Relaxed structures from a DFT study of an O vacancy near the interface of HfO2/SiO2 on Si(110)

They can include metastable forms and reference structures, such as a clean host or a free molecule. Learned potentials proposed many of the starting structures, and made any amorphous part.

A periodic cell (H8Hf68O259Si244, charge +2), relaxed in HSE06:
579
Lattice="10.8885 11.549 0 -10.8885 11.549 0 -0.6497 0.8591 35.8661" pbc="T T T"
Si 2.4 5.858 0.188
Si 2.411 17.402 0.188
Si -2.866 5.998 0.303
Si 1.173 7.91 0.325
Si -4.166 7.976 0.278
Si 6.718 7.977 0.276
Si -8.338 9.864 0.269
Si 2.541 9.865 0.261
Si -2.969 10.036 0.344
Si 7.908 10.041 0.346
Si -2.861 17.553 0.291
Si 1.193 19.456 0.346
Si -4.11 15.509 0.359
Si 6.768 15.512 0.365
Si -4.37 11.925 0.538
Si 6.502 11.935 0.516
Si -2.766 13.597 0.526
Si 8.112 13.601 0.537
Si -8.292 13.684 0.489
Si 2.59 13.686 0.49
Si 1.12 3.942 0.555
Si -9.648 11.774 0.578
Si 1.232 11.777 0.565
Si 1.119 15.494 0.557
Si 3.939 5.96 2.089
Si 3.942 17.508 2.092
Si -5.569 7.903 2.198
Si 5.315 7.905 2.195
Si -6.981 9.796 2.234
Si 3.897 9.794 2.228
Si -1.54 5.976 2.287
Si -0.158 7.914 2.294
Si -1.549 9.85 2.277
Si -5.522 15.614 2.28
Si 5.361 15.61 2.285
Si -1.539 17.526 2.282
Si -0.157 19.464 2.301
Si -1.552 21.4 2.276
Si -1.444 2.098 2.436
Si -5.69 11.75 2.414
Si 5.19 11.751 2.398
Si -1.44 13.646 2.431
Si -6.939 13.723 2.389
Si 3.941 13.721 2.392
Si -0.119 0.17 2.461
Si -0.185 4.053 2.459
Si -0.116 11.718 2.458
Si -0.184 15.604 2.461
Si 2.607 5.98 4.12
Si 2.606 17.53 4.12
Si -2.868 5.989 4.219
Si -4.255 7.887 4.174
Si 1.205 7.884 4.215
Si 6.632 7.887 4.169
Si -8.305 9.789 4.206
Si -2.88 9.801 4.22
Si 2.581 9.787 4.204
Si 8.007 9.802 4.217
Si 6.652 11.727 4.239
Si -4.212 15.616 4.233
Si 6.673 15.614 4.234
Si -2.866 17.54 4.218
Si 1.205 19.435 4.221
Si 1.224 4.082 4.312
Si -9.625 11.728 4.307
Si -4.231 11.728 4.254
Si 1.261 11.726 4.309
Si -8.33 13.7 4.277
Si -2.891 13.663 4.269
Si 2.554 13.699 4.279
Si 7.994 13.662 4.271
Si 1.223 15.633 4.316
Si -1.51 5.977 6.143
Si 3.934 5.969 6.098
Si -5.592 7.882 6.107
Si 5.298 7.881 6.104
Si -6.935 9.804 6.136
Si -1.51 9.798 6.15
Si 3.953 9.802 6.13
Si 5.295 11.737 6.146
Si -5.583 15.603 6.141
Si 5.3 15.601 6.14
Si -1.508 17.527 6.145
Si 3.933 17.518 6.097
Si -1.51 21.349 6.147
Si -1.503 2.119 6.182
Si -0.148 4.057 6.222
Si -0.129 7.882 6.159
Si -5.591 11.738 6.158
Si -0.15 11.73 6.168
Si 10.739 11.732 6.162
Si -6.933 13.676 6.162
Si -1.502 13.667 6.184
Si 3.951 13.674 6.163
Si -0.148 15.606 6.227
Si -0.129 19.434 6.162
Si -2.881 5.972 8.043
Si -4.258 7.878 8.037
Si 6.634 7.875 8.031
Si -9.637 11.732 8.027
Si 1.247 11.727 8.038
Si 1.233 4.04 8.138
Si 2.603 5.952 8.069
Si 1.252 7.89 8.07
Si -8.282 9.812 8.076
Si -2.891 9.795 8.07
Si 2.606 9.808 8.07
Si 7.997 9.794 8.066
Si -4.232 11.739 8.073
Si 6.655 11.737 8.059
Si -8.292 13.67 8.078
Si -2.864 13.665 8.113
Si 2.592 13.665 8.08
Si 8.02 13.665 8.106
Si -4.224 15.588 8.066
Si 1.232 15.586 8.144
Si 6.658 15.587 8.063
Si -2.874 17.521 8.051
Si 2.598 17.501 8.066
Si 1.253 19.441 8.072
Si -1.453 5.988 9.902
Si -0.163 11.709 9.884
Si -1.444 17.534 9.914
Si -0.164 23.259 9.863
Si -1.452 2.108 10.005
Si 3.944 5.913 10.033
Si -5.624 7.871 9.957
Si -0.11 7.903 9.982
Si 5.276 7.866 9.954
Si -6.953 9.813 10.042
Si -1.512 9.798 9.982
Si 3.939 9.804 10.031
Si -5.593 11.738 9.987
Si 5.294 11.731 9.971
Si -6.966 13.671 10.024
Si -1.455 13.654 10.019
Si 3.917 13.663 10.024
Si -5.548 15.559 10.011
Si 5.325 15.558 10.003
Si 3.937 17.465 10.027
Si -0.105 19.454 9.985
Si -1.508 21.346 9.973
Si -0.141 4.061 10.061
Si -0.137 15.605 10.074
Si -9.732 11.705 11.742
Si -2.793 5.987 11.78
Si -4.183 7.863 11.792
Si 6.732 7.858 11.782
Si 1.158 11.7 11.768
Si 6.713 11.748 11.831
Si -8.496 13.696 11.846
Si -3.989 15.55 11.807
Si 6.88 15.553 11.793
Si -2.764 17.532 11.809
Si 1.271 7.847 11.897
Si -2.843 9.796 11.938
Si 8.069 9.797 11.939
Si -4.188 11.753 11.861
Si 2.394 13.693 11.855
Si 1.277 19.406 11.902
Si 2.568 5.918 11.985
Si -8.323 9.829 11.996
Si 2.558 9.818 11.973
Si -2.737 13.581 11.991
Si 8.138 13.589 11.962
Si 2.569 17.472 11.979
Si 1.056 4.048 12.108
Si 1.064 15.599 12.122
Si -5.483 15.632 13.517
Si 5.404 15.64 13.52
Si -5.69 11.981 13.622
Si 5.204 11.979 13.576
Si -7.024 13.874 13.587
Si 3.874 13.877 13.587
Si -5.491 7.985 13.707
Si 5.405 7.983 13.675
Si 4.15 9.922 13.733
Si -0.094 11.619 13.716
Si -0.104 23.221 13.681
Si -1.6 5.958 13.775
Si 4.097 5.984 13.79
Si -0.061 7.735 13.8
Si -1.399 9.625 13.837
Si -6.749 9.922 13.794
Si -1.563 17.514 13.812
Si 4.09 17.536 13.788
Si -0.025 19.3 13.827
Si -1.367 21.197 13.848
Si -1.639 1.86 14.086
Si -0.434 3.96 14.101
Si -1.583 13.398 14.105
Si -0.398 15.509 14.142
O -9.613 11.806 14.643
O 1.241 11.633 14.734
H 5.921 12.235 14.828
H -2.583 6.153 14.877
H -4.968 12.294 14.861
H -2.549 17.711 14.912
O -4.527 8.265 15.014
O 6.372 8.279 14.976
O -7.565 14.312 15.125
O 3.33 14.301 15.123
O 0.803 7.74 15.236
O -5.218 15.487 15.19
O 5.661 15.498 15.193
O 0.885 19.318 15.242
O 3.545 5.459 15.295
O -2.121 9.262 15.29
O 3.521 17.001 15.277
O -2.126 20.864 15.289
O -6.984 9.737 15.435
O 3.953 9.778 15.377
O -2.532 12.966 15.414
O 8.27 12.983 15.38
O 0.243 4.229 15.622
O 0.279 15.76 15.664
Si -6.741 15.563 15.816
Si 4.134 15.565 15.818
Si -3.599 9.193 15.941
Si 7.283 9.197 15.925
O -4.003 10.763 16.072
O 6.843 10.751 16.115
Si -9.609 11.502 16.21
Si 1.236 11.396 16.315
O 0.467 21.67 16.39
Si 0.993 8.502 16.633
O 0.424 10.02 16.584
Si -3.178 12.062 16.607
Si 7.615 12.105 16.59
Si 0.984 20.156 16.607
Si 3.502 9.861 16.893
O -10.412 12.659 16.939
Si -7.402 9.955 16.956
O 2.679 11.252 17.019
O -8.19 11.376 16.959
O 0.501 12.623 17.001
Si -0.22 4.449 17.133
O 2.536 8.574 17.11
Si -0.108 16.018 17.193
O -1.541 5.376 17.298
O 2.469 20.261 17.26
O -3.693 8.532 17.406
O 7.193 8.464 17.362
O -6.791 15.431 17.418
O 4.066 15.468 17.416
O -1.462 16.905 17.375
O -4.198 12.925 17.536
O 6.542 12.949 17.496
O -2.049 11.504 17.638
O 8.773 11.615 17.627
O 0.004 19.584 17.739
O 0.208 7.798 17.837
O -0.641 3.095 17.904
O -0.444 14.675 18.024
O 1.069 16.779 18.018
O 0.953 5.064 18.067
O 4.563 9.838 18.127
O -6.316 10.048 18.162
Si 0.374 1.922 18.284
Si 0.488 13.423 18.374
Si -2.267 5.745 18.668
O -3.853 5.894 18.664
Si -2.21 17.277 18.728
O -3.811 17.386 18.697
O -9.074 13.955 18.906
O 1.95 13.826 18.971
O -1.869 7.299 19.123
Si -4.241 13.321 19.105
Si 6.506 13.344 19.069
Hf -3.996 7.967 19.229
Hf -7.207 14.976 19.244
O -1.904 18.867 19.164
Hf -4.039 19.452 19.165
Si -0.318 7.809 19.332
O 7.296 14.704 19.323
Hf 3.639 15.258 19.304
Si -0.404 19.545 19.272
O -3.489 14.709 19.356
Hf -1.721 10.997 19.485
Hf 9.085 11.12 19.473
O -0.215 1.085 19.576
O -0.071 12.507 19.628
O -5.77 13.563 19.627
Si 1.251 17.09 19.614
Si 1.204 5.22 19.662
O 4.763 7.808 19.695
Si 4.217 9.386 19.661
O 5 13.611 19.714
O -6.065 8.089 19.771
Si -6.502 9.706 19.755
O 2.841 17.167 19.836
O 2.784 5.203 19.881
O 7.714 9.585 19.905
O 7.227 12.134 19.941
O -3.074 9.563 20.007
O -3.474 12.169 20.029
O 0.565 18.509 20.034
O -0.511 20.984 20.025
O -1.889 4.971 20.051
O 0.486 6.626 20.14
O -0.403 9.255 20.057
O 2.728 9.72 20.127
O -1.838 16.524 20.113
O -7.973 10.089 20.259
O 0.628 15.885 20.484
O 4.992 16.348 20.466
O 0.529 4.023 20.608
Hf -3.928 4.56 20.679
Hf -3.847 16.084 20.724
O 5.212 10.035 20.763
O -5.448 10.315 20.803
O -5.927 16.02 20.806
O -4.232 6.714 21.019
Hf 1.652 12.978 21.007
Hf -9.69 13.462 21.044
O -4.243 18.18 21.046
O -7.819 13.925 21.058
O 3.007 14.49 21.098
Hf 4.399 18.205 21.333
Hf 4.5 6.596 21.519
O -1.722 11.18 21.519
O 9.033 11.3 21.521
Hf 6.868 10.756 21.575
O 3.215 12.001 21.735
Hf -3.863 10.988 21.828
Hf -0.906 4.869 21.943
O -9.888 11.559 21.929
Hf 4.588 13.647 21.947
Hf -0.752 16.069 21.931
O 2.938 19.513 21.946
O 3.128 7.939 22.047
O 0.787 11.196 21.993
O 6.359 14.624 22.024
O -1.433 7.306 22.101
Hf 2.516 9.978 22.13
O -4.237 14.561 22.07
O -1.419 19.026 22.097
Hf -0.907 9.318 22.237
Hf -8.561 9.947 22.152
Hf -6.191 14.154 22.163
Hf -1.074 20.983 22.236
O -2.921 5.044 22.527
O -5.658 12.276 22.545
O -2.734 16.556 22.511
O 7.737 9.219 22.638
O 5.662 12.005 22.615
O -1.47 2.999 22.661
O -3.035 9.239 22.744
O 1.02 13.698 22.742
Hf -3.287 7.139 22.844
O -1.397 14.341 22.847
O 3.335 17.172 22.77
Hf -3.173 18.602 22.837
O 3.381 5.574 22.875
O 0.952 8.734 22.898
O 0.814 20.367 22.895
O 0.984 2.359 22.954
O 0.547 5.557 22.968
O -5.385 7.484 23.039
O 0.448 17.088 22.979
O 5.604 7.374 23.149
Hf -0.676 12.322 23.15
Hf -0.791 0.994 23.331
Hf 1.697 18.533 23.415
Hf 1.784 6.97 23.494
O -2.855 12.285 23.472
O -7.277 10.118 23.685
O 3.733 14.466 23.68
Hf 7.533 14.56 23.728
O 3.795 10.018 23.766
Hf -3.235 14.344 23.804
O -7.179 14.601 23.836
O -0.987 10.464 23.887
O 8.217 12.644 23.891
O -1.068 22.143 23.868
O -4.756 10.25 24.395
O 5.934 16.285 24.416
Hf -6.092 11.787 24.517
O -4.945 16.212 24.464
Hf 3.964 16.398 24.486
Hf -6.124 8.561 24.563
O 6.285 10.153 24.642
Hf 4.971 11.711 24.581
O -2.591 6.643 24.73
Hf 4.903 8.53 24.664
Hf 1.901 13.851 24.694
Hf -6.883 16.56 24.706
O -4.805 13.382 24.775
O 6.008 13.473 24.774
Hf -9.064 14.011 24.833
O -2.588 18.219 24.761
O 3.239 18.755 24.773
O 3.353 7.155 24.864
O 0.221 12.687 24.929
O 0.108 1.296 25.083
Hf -2.698 10.492 25.224
O 3.131 12.342 25.232
O -7.89 12.427 25.242
O 2.051 15.838 25.225
O 0.637 18.346 25.326
O 2.058 4.424 25.365
O 0.687 6.845 25.354
Hf 8.259 10.535 25.421
O -2.998 3.579 25.644
O -2.978 15.024 25.693
O -5.092 7.164 25.906
O -1.402 9.106 25.909
O -1.243 20.717 25.9
Hf -3.823 5.481 26.022
Hf -3.755 16.963 26.047
O -5.059 18.596 26.019
Hf -1.135 7.273 26.093
Hf -1.125 18.853 26.121
O -1.986 12.006 26.189
O -6.461 9.297 26.518
O 8.849 12.032 26.476
O 4.551 9.264 26.621
O 5.262 11.836 26.633
O -5.782 11.878 26.588
O 3.857 17.005 26.591
Hf -4.568 13.903 26.75
Hf 6.398 13.913 26.734
O 3.831 5.503 26.77
O 1.569 13.601 26.832
Hf 1.719 17.234 26.773
Hf 1.67 5.786 26.937
O -3.66 9.989 26.906
O -9.357 13.678 26.948
Hf -0.141 12.069 26.954
O 7.363 9.851 27.077
Hf -11.047 12.138 27.096
O 4.368 14.134 27.201
O -6.574 14.187 27.208
O -2.381 6.173 27.338
O 1.696 10.846 27.349
O -2.342 17.68 27.339
Hf -6.491 7.391 27.399
O -9.223 10.896 27.384
Hf -7.725 12.406 27.432
Hf 3.219 12.364 27.397
O -4.721 15.83 27.431
O 6.177 15.843 27.406
Hf 4.472 7.397 27.524
O 0.104 16.26 27.544
O 0.083 4.693 27.61
O 2.387 19.123 27.567
O 2.463 7.639 27.657
O -0.076 7.375 27.922
Hf -5.256 10.281 27.856
Hf 5.748 10.258 27.966
O -0.18 19.004 27.971
Hf 1.092 9.074 28.293
O -0.503 13.334 28.35
Hf 1.06 20.62 28.266
O -0.559 10.471 28.411
O -4.097 13.098 28.446
Hf 4.359 15.765 28.423
O 2.416 16.095 28.41
O -0.49 1.808 28.531
O 6.802 13.208 28.503
Hf -6.552 15.788 28.486
O -0.567 22.026 28.467
O 2.396 4.614 28.561
Hf 0.976 14.596 28.648
Hf 0.981 3.088 28.779
O -5.58 8.554 28.848
Hf -1.206 5.676 29.003
O 5.386 8.549 28.977
O -6.66 11.479 28.992
O 4.244 11.461 28.994
Hf -1.143 17.242 29.001
O 4.842 17.668 28.965
O -5.989 17.648 29.08
O 2.564 13.384 29.231
O -8.297 13.421 29.293
O 7.961 11.293 29.647
O -2.865 11.28 29.651
O -2.662 16.199 29.732
O -2.697 4.614 29.753
Si -1.379 10.68 29.812
Si -1.449 22.201 29.832
Si -3.604 12.693 29.928
Si 7.258 12.724 29.963
O 1.693 8.995 30.099
O 0.165 15.885 30.104
O 1.678 20.519 30.063
O 0.12 4.399 30.165
O -6.23 14.864 30.342
O 4.618 14.874 30.31
O -1.737 20.73 30.322
O -1.589 9.22 30.374
O -1.233 6.78 30.622
Hf -5.559 7.273 30.579
Hf -6.814 12.711 30.605
Hf 4.038 12.71 30.582
O 8.288 13.737 30.648
O -2.592 13.757 30.562
O -1.164 18.319 30.649
Hf 5.353 7.236 30.698
O -0.47 11.569 30.794
O -4.887 12.459 30.864
O 5.962 12.479 30.881
O -0.548 23.05 30.856
O -3.706 7.688 30.964
Si -2.767 3.734 31.1
Si -2.738 15.294 31.06
O -3.674 19.1 31.107
Si -2.14 7.967 31.208
Si -2.115 19.472 31.237
O -6.937 8.429 31.303
O 3.955 8.408 31.365
Si 2.364 8.488 31.506
Si 2.361 20.05 31.477
O 0.374 2.334 31.584
O 0.43 13.878 31.631
O 4.842 17.183 31.641
Si -0.001 3.917 31.728
Si 0.044 15.455 31.689
Si 5.146 15.624 31.712
O -6.057 17.148 31.743
Si -5.705 15.599 31.751
O 1.775 7.033 31.898
O -4.109 15.441 31.882
O 6.735 15.439 31.893
O 1.786 18.603 31.904
O -1.552 4.085 32.133
O -7.598 11.78 32.125
O 3.258 11.773 32.105
Si -11.147 12.462 32.108
Si -0.234 12.464 32.108
O -1.511 15.621 32.084
O 1.092 16.229 32.631
O 1.981 21.077 32.645
O 1.068 4.658 32.673
O 1.983 9.5 32.687
O -1.954 8.333 32.767
O -6.465 14.645 32.836
O 4.374 14.707 32.82
O -1.86 19.924 32.763
O -1.614 12.668 32.915
O 9.273 12.684 32.941
Si -8.626 11.038 33.133
Si 2.258 11.024 33.139
O -10.035 11.808 33.05
O 0.833 11.764 33.069
Si 1.264 6.202 33.181
Si 1.278 17.758 33.178
O -0.21 6.635 33.634
O -0.192 18.175 33.661
Si -1.33 7.684 34.09
Si -1.299 19.247 34.099
O 2.248 6.421 34.464
Si -1.912 12.7 34.503
Si 8.98 12.703 34.526
Si -6.524 14.604 34.473
Si 4.354 14.633 34.458
O 2.264 17.966 34.464
O -8.175 10.95 34.692
O 2.725 10.96 34.695
O -2.473 6.885 34.895
H 5.168 8.803 34.95
O -2.696 11.334 34.901
O 8.19 11.337 34.91
O -2.721 14.041 34.932
O -8.065 14.618 34.947
O -2.474 18.465 34.878
H -5.717 8.802 34.953
O -0.63 8.827 34.995
O -5.84 13.238 35.017
O 5.051 13.264 34.987
O 8.179 14.048 34.953
O 2.819 14.631 34.951
O -5.754 15.954 34.955
O 5.128 15.975 34.953
O -0.606 20.383 35.014
O -0.475 1.231 35.221
O -0.483 12.794 35.209
H -0.469 4.631 35.278
H -0.473 16.181 35.282
